Relaxed structures from a DFT study of these cases:
- N on O's site near the interface of amorphous HfO2 on amorphous InGaZn4O7
- N on O's site with added H near the interface of amorphous HfO2 on amorphous InGaZn4O7

They can include metastable forms and reference structures, such as a clean host or a free molecule. Learned potentials proposed many of the starting structures, and made any amorphous part.

A periodic cell (Ga11Hf40In11NO156Zn44, charge -1), relaxed in r2SCAN:
263
Lattice="11 0 0 0 11 0 0 0 26.5684" pbc="T T T"
O 4.413 8.626 0.082
O 2.975 6.472 0.641
O 10.958 7.137 0.575
In 1.454 2.566 0.85
O 6.775 8.992 0.909
O 9.717 9.51 0.916
Zn 0.126 10.831 1.04
Zn 7.339 7.133 1.129
O 6.174 5.575 1.307
O 1.88 9.999 1.319
Zn 2.87 8.389 1.358
O 5.178 0.017 1.487
Zn 5.827 1.858 1.475
O 1.296 4.528 1.488
In 7.981 10.545 1.588
O 10.81 1.619 1.989
Zn 4.396 5.945 1.97
Zn 3.316 0.088 2.102
Zn 10.184 7.943 2.229
O 7.727 1.496 2.274
O 2.599 1.868 2.47
O 5.245 3.366 2.527
Zn 5.539 9.2 2.491
O 8.834 4.152 2.68
Zn 6.855 4.377 2.72
Ga 9.243 2.388 2.763
O 8.419 7.287 2.794
O 4.245 7.83 2.783
Zn 1.45 5.216 3.254
O 7.07 9.982 3.567
Zn 0.928 1.872 3.694
O 3.423 5.491 3.675
O 0.099 6.54 3.675
In 3.677 3.208 3.817
O 4.006 10.526 3.924
O 10.297 9.172 3.967
In 8.978 5.735 4.135
Zn 5.794 0.26 4.356
O 1.647 3.556 4.409
O 9.891 1.879 4.476
Ga 3.701 7.186 4.484
Zn 8.228 8.735 4.494
O 7.01 4.893 4.631
O 2.221 8.373 4.711
Ga 0.425 7.935 4.845
Zn 10.201 10.955 4.763
O 1.286 0.377 5.015
O 5.04 2.032 4.985
Ga 2.732 10.127 5.142
Zn 6.311 3.362 5.516
O 8.195 7.217 5.684
O 5.01 7.459 5.716
O 9.939 4.952 5.857
Zn 0.918 4.561 5.961
Zn 9.467 3.044 6.082
Zn 6.455 6.162 6.11
O 8.941 10.429 6.137
O 6.052 10.847 6.333
O 2.16 5.889 6.517
O 0.024 7.871 6.621
Ga 1.234 1.36 6.68
O 7.717 2.417 6.743
Zn 4.581 1.161 6.755
Zn 5.332 9.051 6.777
Ga 7.686 0.505 6.946
O 5.351 4.524 6.909
O 3.424 10.008 6.87
O 0.255 2.913 6.951
O 2.887 1.891 7.172
In 9.404 6.569 7.332
Zn 10.263 9.592 7.394
Zn 3.639 5.139 7.511
N 0.607 10.968 7.773
Zn 1.663 7.183 7.879
O 7.64 5.486 8.008
O 6.323 8.324 8.332
In 6.573 3.602 8.437
O 5.281 1.937 8.481
Ga 2.389 10.281 8.479
O 7.746 0.234 8.749
Zn 0.635 3.85 8.706
O 10.804 5.658 8.724
O 9.387 8.384 8.759
O 3.585 6.756 8.879
O 2.56 4.127 9.015
Zn 3.326 2.314 9.127
O 1.603 8.693 9.088
Ga 0.281 0.88 9.39
Zn 4.569 8.317 9.422
Zn 5.684 0.471 9.618
In 6.698 6.43 9.601
O 4.129 10.18 9.568
O 2.109 0.752 9.838
O 10.671 2.54 9.787
In 7.678 9.316 9.784
O 5.391 4.824 10.075
In 10.901 8.9 10.344
Zn 8.276 1.308 10.409
O 7.397 3.074 10.415
O 10.16 10.87 10.425
In 3.349 5.437 10.505
Ga 10.274 5.885 10.461
O 6.041 7.975 10.841
O 8.424 6.096 10.869
O 4.089 2.092 11.022
O 6.874 10.966 11.079
O 0.427 7.085 11.23
Zn 5.607 3.279 11.385
O 8.9 8.871 11.507
In 3.338 10.96 11.49
Zn 8.418 4.236 11.627
Zn 10.777 2.572 11.737
O 10.415 4.5 11.695
O 1.593 9.783 11.956
O 2.283 4.579 12.13
O 3.715 6.865 12.125
Zn 2.069 7.937 12.159
O 9.078 1.578 12.297
Zn 9.42 10.617 12.253
Zn 2.755 2.642 12.379
Zn 8.306 7.36 12.532
Ga 5.176 7.934 12.547
O 4.71 9.717 12.595
Zn 6.379 10.768 12.934
O 1.022 1.814 12.974
Zn 0.565 5.453 13.03
O 5.151 3.993 13.179
O 3.734 0.933 13.446
O 6.547 7.024 13.418
O 8.187 4.099 13.563
Zn 3.484 5.103 13.641
Zn 1.065 10.85 13.676
O 6.548 1.604 13.78
O 1.409 7.118 13.798
Ga 8.278 2.265 13.861
O 9.546 6.661 13.882
O 10.214 9.963 13.886
Zn 6.486 5.082 13.968
Zn 10.759 8.112 14.315
O 7.159 9.588 14.293
O 2.959 3.187 14.409
O 10.941 4.274 14.626
Zn 4.084 10.257 14.587
Hf 4.81 2.227 14.675
O 4.521 8.207 14.757
O 2.195 9.732 14.903
Hf 1.135 2.688 14.973
O 9.324 1.529 15.187
Hf 9.288 5.251 15.333
Hf 2.588 7.712 15.427
Hf 8.747 10.323 15.37
O 3.117 5.751 15.457
Hf 6.509 7.842 15.526
O 0.979 0.857 15.609
O 7.266 5.888 15.606
O 4.769 0.683 16.025
O 5.108 3.757 16.052
O 8.472 8.345 16.114
O 8.205 3.757 16.238
O 0.648 7.96 16.163
O 7.536 0.467 16.539
O 10.241 10.007 16.638
O 1.833 3.305 16.812
Hf 1.309 10.272 16.862
O 5.395 6.564 17.026
O 5.887 9.099 17.022
Hf 3.394 4.615 17.125
O 9.825 6.024 17.116
Hf 8.737 2.061 17.228
O 2.899 8.763 17.21
Hf 6.608 4.716 17.374
Hf 10.095 8.032 17.46
Hf 5.85 0.067 17.664
O 1.954 0.681 18.093
O 10.261 3.513 18.069
Hf 4.477 7.922 18.192
O 10.166 1.032 18.3
O 7.254 2.863 18.339
O 2.982 6.212 18.324
Hf 0.919 2.292 18.513
O 4.899 4.266 18.511
O 7.699 5.814 18.746
O 0.327 9.385 18.658
O 8.751 8.662 18.917
O 7.511 0.291 19.004
O 4.734 9.876 18.976
O 5.092 1.486 19.209
O 2.328 3.785 19.222
Hf 9.583 5.106 19.181
O 0.29 6.827 19.32
Hf 9.372 10.598 19.572
O 5.641 7.412 19.833
Hf 4.198 3.22 20.092
Hf 1.856 5.664 20.081
Hf 7.223 1.988 20.318
Hf 7.67 7.672 20.289
O 8.662 3.638 20.383
Hf 1.076 8.764 20.378
O 0.645 1.986 20.522
O 2.763 7.562 20.617
O 2.405 10.296 20.599
Hf 4.365 10.964 20.566
O 10.96 4.662 20.739
O 8.999 1.123 20.844
O 8.996 6.397 20.939
O 5.907 3.411 21.111
O 10.89 10.337 21.064
O 3.346 1.659 21.204
O 3.578 4.988 21.198
O 8.365 9.512 21.288
O 6.177 0.514 21.425
Hf 10.029 2.741 21.569
Hf 4.701 7.373 21.67
Hf 1.592 0.714 21.862
O 4.732 9.436 21.893
O 10.969 7.978 22.069
O 6.729 7.972 22.154
O 1.414 5.934 22.321
Hf 10.23 5.894 22.471
O 5.754 5.879 22.635
O 7.867 2.538 22.663
Hf 6.632 10.028 22.696
O 1.739 3.23 22.942
Hf 9.919 9.87 22.871
O 10.842 1.151 22.952
Hf 6.551 4.067 22.974
Hf 2.951 4.66 23.14
O 1.607 9.726 23.055
O 10.316 3.943 23.207
O 8.294 5.491 23.443
O 3.583 7.308 23.367
Hf 1.549 7.704 23.477
O 8.306 10.896 23.543
O 4.633 3.481 23.625
O 2.353 0.987 23.816
O 8.859 8.271 23.791
Hf 7.133 7.082 24.099
O 5.744 0.607 24.228
Hf 0.551 2.463 24.494
O 10.965 6.728 24.498
O 6.096 8.902 24.487
Hf 7.77 1.507 24.648
O 2.461 5.682 24.845
O 10.765 9.705 24.79
Hf 4.07 1.889 24.855
Zn 9.156 4.142 24.902
O 7.198 3.583 24.97
O 9.556 2.107 25.108
Hf 1.846 10.427 25.068
O 5.619 6.109 25.239
O 2.137 8.391 25.307
Hf 3.932 7.149 25.458
O 2.414 2.93 25.586
Hf 9.854 8.113 25.673
O 3.688 0.036 25.762
O 0.005 4.112 25.752
O 8.189 7.019 25.925
Hf 5.591 10.198 26.04
O 0.819 0.917 26.058
O 7.339 0.357 26.281
Zn 5.937 4.409 26.273
O 5.132 2.611 26.366
Hf 1.098 5.672 26.404

A periodic cell (Ga11Hf40In11NO156Zn44, charge -1), relaxed in r2SCAN:
263
Lattice="11 0 0 0 11 0 0 0 26.5684" pbc="T T T"
O 4.397 8.606 0.132
O 10.951 7.11 0.562
O 2.961 6.465 0.665
In 1.475 2.514 0.854
O 6.776 8.963 0.924
O 9.727 9.489 0.892
Zn 7.356 7.107 1.13
Zn 0.159 10.785 1.064
O 6.189 5.546 1.313
Zn 5.896 1.796 1.443
O 1.885 9.966 1.435
O 1.288 4.477 1.484
Zn 2.882 8.362 1.462
O 5.179 10.978 1.518
In 7.995 10.506 1.596
O 10.864 1.575 2.021
Zn 4.439 6 1.976
Zn 3.334 0.058 2.159
Zn 10.183 7.924 2.206
O 7.8 1.449 2.293
O 2.643 1.862 2.473
Zn 5.551 9.142 2.529
O 5.383 3.265 2.559
O 8.902 4.122 2.689
Zn 6.929 4.363 2.705
Ga 9.302 2.356 2.781
O 8.437 7.258 2.789
O 4.256 7.791 2.869
Zn 1.477 5.177 3.233
O 3.463 5.42 3.618
O 7.067 9.96 3.585
Zn 0.995 1.855 3.72
O 0.119 6.507 3.658
In 3.746 3.211 3.758
O 10.289 9.167 3.943
O 4.013 10.546 3.997
In 9.044 5.718 4.135
Zn 5.8 0.236 4.387
O 1.726 3.538 4.439
O 9.963 1.872 4.507
Zn 8.244 8.734 4.511
O 7.086 4.894 4.623
Ga 3.631 7.048 4.606
O 2.202 8.346 4.553
Ga 0.424 7.934 4.802
Zn 10.216 10.94 4.763
O 1.32 0.337 5.038
O 5.064 2.056 5.016
Ga 2.739 10.032 5.162
Zn 6.394 3.362 5.489
O 8.287 7.204 5.681
O 5.054 7.401 5.713
Zn 1.05 4.665 5.944
O 10.051 4.957 5.868
Zn 9.579 3.056 6.101
Zn 6.529 6.157 6.105
O 8.915 10.394 6.103
O 2.387 6.069 6.277
O 6.019 10.841 6.379
O 0.122 7.896 6.608
Ga 1.218 1.311 6.682
O 7.79 2.414 6.722
Zn 4.703 1.31 6.777
Zn 5.309 9.005 6.773
Ga 7.696 0.496 6.937
O 0.445 2.962 6.923
O 5.375 4.494 6.872
O 3.243 9.515 6.888
In 9.477 6.574 7.342
O 2.921 1.262 7.417
Zn 10.25 9.586 7.381
Zn 3.72 5.247 7.474
Zn 2.015 7.595 7.61
N 0.513 10.997 7.796
O 7.626 5.542 7.974
O 6.336 8.364 8.345
In 6.613 3.657 8.431
Ga 2.429 10.452 8.44
O 5.3 2.025 8.506
O 7.746 0.264 8.745
Zn 0.635 3.844 8.729
O 10.693 5.55 8.748
O 9.41 8.379 8.745
O 3.617 6.82 8.82
O 2.597 4.133 8.891
O 1.688 8.824 9.114
Zn 3.324 2.323 9.191
Ga 0.232 0.891 9.419
Zn 4.569 8.413 9.434
O 4.137 10.289 9.543
Zn 5.704 0.53 9.628
In 6.689 6.482 9.587
O 10.612 2.557 9.788
In 7.706 9.348 9.783
O 2.035 0.826 9.943
O 5.375 4.871 10.045
In 10.951 8.917 10.303
Zn 8.283 1.343 10.412
O 7.391 3.108 10.416
In 3.322 5.479 10.439
O 10.117 10.856 10.428
Ga 10.243 5.895 10.471
O 6.007 8.007 10.842
O 8.391 6.108 10.875
O 4.104 2.112 11.035
O 6.888 10.987 11.079
O 0.434 7.089 11.188
Zn 5.596 3.335 11.368
O 8.895 8.858 11.499
In 3.305 10.968 11.495
Zn 8.399 4.259 11.646
Zn 10.756 2.591 11.745
O 10.394 4.518 11.718
O 1.569 9.786 11.978
O 2.278 4.585 12.063
O 3.695 6.871 12.102
Zn 2.05 7.941 12.154
O 9.068 1.582 12.303
Zn 9.403 10.604 12.251
Zn 2.737 2.652 12.366
Zn 8.281 7.371 12.535
Ga 5.151 7.944 12.549
O 4.69 9.733 12.586
Zn 6.364 10.775 12.924
O 1.004 1.834 12.978
Zn 0.557 5.457 13.028
O 5.138 4.01 13.17
O 3.703 0.942 13.449
O 6.522 7.029 13.417
O 8.17 4.103 13.577
Zn 3.469 5.125 13.599
Zn 1.042 10.863 13.681
O 6.529 1.609 13.78
O 1.39 7.115 13.789
Ga 8.26 2.267 13.86
O 9.524 6.668 13.884
O 10.194 9.968 13.891
Zn 6.467 5.087 13.982
Zn 10.741 8.117 14.307
O 7.138 9.594 14.288
O 2.942 3.214 14.386
O 10.933 4.285 14.632
Zn 4.064 10.267 14.584
Hf 4.79 2.236 14.663
O 4.5 8.215 14.741
O 2.176 9.737 14.906
Hf 1.127 2.7 14.972
O 9.3 1.532 15.189
Hf 9.274 5.256 15.334
O 3.108 5.759 15.437
Hf 2.568 7.717 15.423
Hf 8.725 10.328 15.368
Hf 6.489 7.847 15.522
O 0.962 0.867 15.608
O 7.251 5.896 15.611
O 4.751 0.694 16.02
O 5.099 3.764 16.041
O 8.449 8.351 16.115
O 8.194 3.765 16.246
O 0.626 7.963 16.155
O 7.516 0.47 16.542
O 10.219 10.014 16.638
O 1.835 3.311 16.811
Hf 1.289 10.276 16.859
O 5.37 6.563 17.023
O 5.861 9.101 17.014
Hf 3.388 4.629 17.11
O 9.808 6.028 17.12
Hf 8.724 2.063 17.226
O 2.88 8.76 17.209
Hf 6.595 4.714 17.376
Hf 10.074 8.036 17.455
Hf 5.83 0.07 17.66
O 1.936 0.684 18.088
O 10.251 3.515 18.067
Hf 4.458 7.92 18.194
O 10.148 1.035 18.305
O 7.236 2.856 18.337
O 2.967 6.211 18.324
Hf 0.907 2.297 18.513
O 4.882 4.261 18.505
O 7.681 5.806 18.748
O 0.308 9.382 18.653
O 8.734 8.654 18.921
O 7.49 0.28 19.006
O 4.721 9.873 18.975
O 5.079 1.481 19.212
O 2.309 3.781 19.235
Hf 9.566 5.103 19.184
O 0.28 6.826 19.329
Hf 9.355 10.594 19.567
O 5.626 7.409 19.837
Hf 4.183 3.218 20.09
Hf 1.841 5.658 20.088
Hf 7.205 1.976 20.316
Hf 7.653 7.672 20.299
O 8.646 3.626 20.381
Hf 1.058 8.755 20.374
O 0.627 1.981 20.521
O 2.748 7.558 20.622
O 2.387 10.294 20.577
Hf 4.348 10.957 20.565
O 10.941 4.657 20.742
O 8.979 1.109 20.849
O 8.976 6.39 20.943
O 5.893 3.4 21.114
O 10.872 10.329 21.06
O 3.328 1.654 21.196
O 3.573 4.991 21.199
O 8.346 9.502 21.291
O 6.159 0.504 21.431
Hf 10.009 2.729 21.57
Hf 4.684 7.36 21.674
Hf 1.577 0.702 21.85
O 4.705 9.428 21.899
O 10.952 7.971 22.067
O 6.704 7.969 22.166
O 1.402 5.926 22.321
Hf 10.217 5.882 22.473
O 5.744 5.866 22.643
O 7.856 2.524 22.672
Hf 6.595 10.025 22.717
Hf 9.887 9.855 22.857
O 10.835 1.141 22.952
O 1.735 3.24 22.961
Hf 6.542 4.053 22.977
O 1.623 9.713 23.027
Hf 2.954 4.666 23.148
O 10.301 3.928 23.206
O 8.277 5.476 23.447
O 3.567 7.271 23.37
Hf 1.537 7.698 23.468
O 4.624 3.468 23.633
O 8.283 10.878 23.558
O 2.354 0.98 23.799
O 8.836 8.256 23.789
Hf 7.109 7.065 24.104
O 5.73 0.584 24.234
Hf 0.542 2.455 24.494
O 10.957 6.713 24.485
O 6.062 8.88 24.509
Hf 7.758 1.494 24.66
O 10.77 9.672 24.757
Hf 4.064 1.871 24.857
Zn 9.143 4.13 24.902
O 2.458 5.662 24.867
O 7.185 3.567 24.977
Hf 1.84 10.417 25.031
O 9.546 2.087 25.112
O 5.596 6.099 25.255
O 2.14 8.392 25.293
Hf 3.91 7.147 25.481
O 2.403 2.903 25.592
O 10.99 4.099 25.743
Hf 9.849 8.09 25.657
O 3.671 0.014 25.767
O 8.184 6.997 25.919
O 0.816 0.878 26.058
Hf 5.569 10.172 26.071
O 7.305 0.362 26.31
Zn 5.917 4.389 26.277
O 5.12 2.588 26.376
Hf 1.093 5.639 26.416

A periodic cell (Ga11Hf40In11NO156Zn44, charge +1), relaxed in r2SCAN:
263
Lattice="11 0 0 0 11 0 0 0 26.5684" pbc="T T T"
O 4.364 8.579 0.203
O 10.929 7.136 0.606
In 1.468 2.505 0.825
O 2.848 6.468 0.82
O 6.772 8.936 0.946
O 9.697 9.535 0.85
Zn 0.179 10.774 1.026
Zn 7.393 7.086 1.136
O 6.229 5.532 1.331
Zn 5.876 1.793 1.429
O 1.134 4.447 1.44
Zn 2.857 8.395 1.518
O 1.848 9.983 1.643
In 7.958 10.521 1.585
O 5.164 10.964 1.558
O 10.859 1.56 1.974
Zn 4.516 6.015 2.003
Zn 3.337 0.09 2.225
Zn 10.149 8.056 2.154
O 7.782 1.433 2.356
O 2.612 1.934 2.521
Zn 5.54 9.113 2.534
O 5.38 3.273 2.553
O 8.921 4.091 2.688
Zn 6.953 4.333 2.714
Zn 1.729 5.614 2.742
Ga 9.314 2.326 2.772
O 8.533 7.193 2.806
O 4.262 7.748 2.936
O 3.45 5.345 3.624
O 7.098 9.893 3.589
Zn 0.988 1.768 3.65
In 3.796 3.181 3.822
O 0.343 6.29 3.917
O 10.332 9.102 3.94
O 4.043 10.598 4.052
In 9.146 5.619 4.152
Zn 5.876 0.218 4.376
Zn 8.247 8.59 4.406
O 10.059 1.851 4.475
O 7.151 4.901 4.628
O 2.243 8.363 4.588
Ga 3.67 7.012 4.686
Ga 0.476 7.921 4.816
Zn 10.298 10.903 4.796
O 5.185 2.047 5.006
O 1.935 3.153 5.019
O 1.337 0.301 5.102
Ga 2.775 10.037 5.193
Zn 6.485 3.369 5.491
Zn 1.103 4.98 5.547
O 8.436 7.138 5.663
O 5.163 7.406 5.698
O 10.183 4.79 5.912
Zn 6.594 6.142 6.122
O 9.011 10.447 6.147
Zn 9.672 2.905 6.173
O 2.552 6.141 6.167
Ga 1.615 1.78 6.284
O 6.099 10.828 6.377
O 0.2 7.805 6.632
O 7.818 2.412 6.736
Zn 4.886 1.361 6.784
Zn 5.417 8.999 6.751
O 5.376 4.493 6.865
O 3.32 9.496 6.921
Ga 7.751 0.507 6.962
O 3.041 1.295 7.303
O 0.219 2.31 7.3
In 9.532 6.497 7.367
Zn 10.165 9.458 7.357
Zn 3.718 5.259 7.479
Zn 2.079 7.756 7.511
O 7.638 5.563 7.956
N 0.714 10.483 7.974
In 6.624 3.7 8.435
O 6.362 8.362 8.358
Ga 2.719 10.69 8.353
O 5.317 2.057 8.54
Zn 0.577 3.752 8.682
O 7.78 0.294 8.764
O 2.564 4.183 8.827
O 10.687 5.455 8.751
O 3.417 7.004 8.836
O 9.39 8.326 8.78
O 1.343 9.307 8.863
Zn 3.393 2.459 9.229
Ga 0.28 0.885 9.278
Zn 4.638 8.432 9.449
O 4.194 10.331 9.549
In 6.768 6.505 9.62
Zn 5.763 0.651 9.758
O 2.108 0.945 9.81
O 10.565 2.491 9.831
In 7.701 9.39 9.807
O 5.327 4.959 9.985
Zn 8.427 1.437 10.353
O 7.401 3.175 10.408
In 3.249 5.569 10.419
In 10.857 8.971 10.419
O 10.136 10.929 10.407
Ga 10.323 5.901 10.471
O 8.466 6.134 10.883
O 6.048 8.04 10.855
O 4.163 2.144 11.04
O 0.6 7.125 10.983
O 6.976 0.038 11.118
Zn 5.615 3.442 11.366
In 3.298 0.029 11.491
O 8.918 8.894 11.522
Zn 8.459 4.279 11.662
O 10.46 4.541 11.726
Zn 10.805 2.587 11.755
O 1.574 9.815 11.898
O 2.308 4.609 12.052
O 3.711 6.923 12.071
Zn 2.074 7.986 12.164
Zn 9.35 10.695 12.247
O 9.08 1.657 12.314
Zn 2.784 2.689 12.391
O 4.699 9.783 12.544
Zn 8.294 7.39 12.554
Ga 5.157 7.988 12.578
Zn 6.362 10.823 12.943
O 1.05 1.84 12.979
Zn 0.577 5.443 13.087
O 5.149 4.056 13.163
O 3.715 0.976 13.436
O 6.54 7.05 13.411
O 8.185 4.143 13.581
Zn 3.491 5.154 13.599
O 1.374 7.139 13.749
Zn 1.024 10.895 13.682
O 6.538 1.647 13.8
Ga 8.267 2.309 13.878
O 9.55 6.678 13.878
O 10.191 10.002 13.857
Zn 6.48 5.114 13.993
Zn 10.732 8.151 14.319
O 7.143 9.614 14.28
O 2.958 3.245 14.39
Zn 4.058 10.296 14.572
Hf 4.802 2.26 14.682
O 10.935 4.29 14.65
O 4.507 8.239 14.685
O 2.165 9.754 14.866
Hf 1.148 2.718 14.989
O 9.303 1.544 15.193
Hf 9.276 5.279 15.348
O 3.097 5.788 15.427
Hf 2.564 7.743 15.4
Hf 8.73 10.353 15.361
Hf 6.498 7.869 15.517
O 0.971 0.887 15.614
O 7.26 5.922 15.622
O 4.746 0.704 16.011
O 5.102 3.793 16.035
O 0.629 7.953 16.14
O 8.456 8.368 16.103
O 8.192 3.78 16.239
O 7.519 0.474 16.547
O 10.237 10.02 16.611
O 1.847 3.336 16.819
Hf 1.297 10.292 16.863
O 5.346 6.564 17.01
O 5.856 9.105 17.004
Hf 3.388 4.671 17.116
O 9.803 6.042 17.14
Hf 8.722 2.078 17.223
O 2.89 8.773 17.176
Hf 6.588 4.718 17.377
Hf 10.074 8.053 17.449
Hf 5.826 0.074 17.658
O 1.934 0.701 18.089
O 10.241 3.523 18.069
Hf 4.454 7.921 18.189
O 10.134 1.035 18.305
O 7.223 2.855 18.328
O 2.962 6.234 18.354
Hf 0.9 2.311 18.513
O 4.869 4.263 18.504
O 0.312 9.387 18.636
O 7.662 5.813 18.753
O 8.731 8.648 18.924
O 7.469 0.268 19.011
O 4.719 9.871 18.968
O 5.074 1.481 19.215
Hf 9.545 5.109 19.188
O 2.291 3.792 19.253
O 0.281 6.842 19.358
Hf 9.336 10.596 19.558
O 5.593 7.403 19.854
Hf 4.165 3.218 20.088
Hf 1.826 5.658 20.115
Hf 7.179 1.965 20.31
Hf 7.628 7.67 20.299
O 8.626 3.616 20.378
Hf 1.032 8.743 20.372
O 0.604 1.98 20.516
O 2.368 10.288 20.543
Hf 4.33 10.948 20.558
O 2.706 7.549 20.694
O 10.919 4.666 20.751
O 8.952 1.093 20.857
O 8.95 6.385 20.946
O 5.877 3.398 21.113
O 10.848 10.312 21.053
O 3.306 1.649 21.177
O 3.562 4.994 21.223
O 8.315 9.491 21.295
O 6.134 0.494 21.439
Hf 9.983 2.715 21.561
Hf 4.657 7.347 21.696
Hf 1.562 0.69 21.818
O 4.67 9.416 21.906
O 10.92 7.959 22.087
O 6.677 7.957 22.182
O 1.375 5.909 22.369
Hf 10.193 5.866 22.466
O 7.834 2.504 22.685
O 5.716 5.859 22.696
Hf 6.548 10.014 22.726
Hf 9.835 9.845 22.833
O 10.825 1.117 22.946
O 1.721 3.248 22.971
Hf 6.519 4.037 22.972
O 1.66 9.692 22.987
O 10.273 3.905 23.197
Hf 2.948 4.666 23.173
O 3.545 7.229 23.416
O 8.256 5.465 23.453
Hf 1.521 7.706 23.457
O 4.607 3.448 23.637
O 8.244 10.852 23.577
O 2.364 0.972 23.763
O 8.807 8.24 23.801
Hf 7.072 7.047 24.116
O 5.693 0.56 24.244
Hf 0.513 2.439 24.468
O 10.958 6.697 24.534
O 6.021 8.863 24.537
Hf 7.732 1.484 24.655
O 10.78 9.639 24.707
Hf 4.049 1.851 24.848
Zn 9.095 4.108 24.88
O 7.148 3.552 24.98
O 2.475 5.612 24.956
Hf 1.832 10.412 24.966
O 9.521 2.054 25.11
O 5.556 6.107 25.31
O 2.128 8.39 25.301
Hf 3.857 7.125 25.535
O 2.37 2.876 25.576
Hf 9.826 8.095 25.639
O 10.931 4.083 25.71
O 3.639 10.988 25.782
O 8.18 6.976 25.924
O 0.816 0.844 26.035
Hf 5.53 10.149 26.083
O 7.236 0.381 26.336
Zn 5.888 4.378 26.28
Hf 0.985 5.635 26.344
O 5.072 2.587 26.387
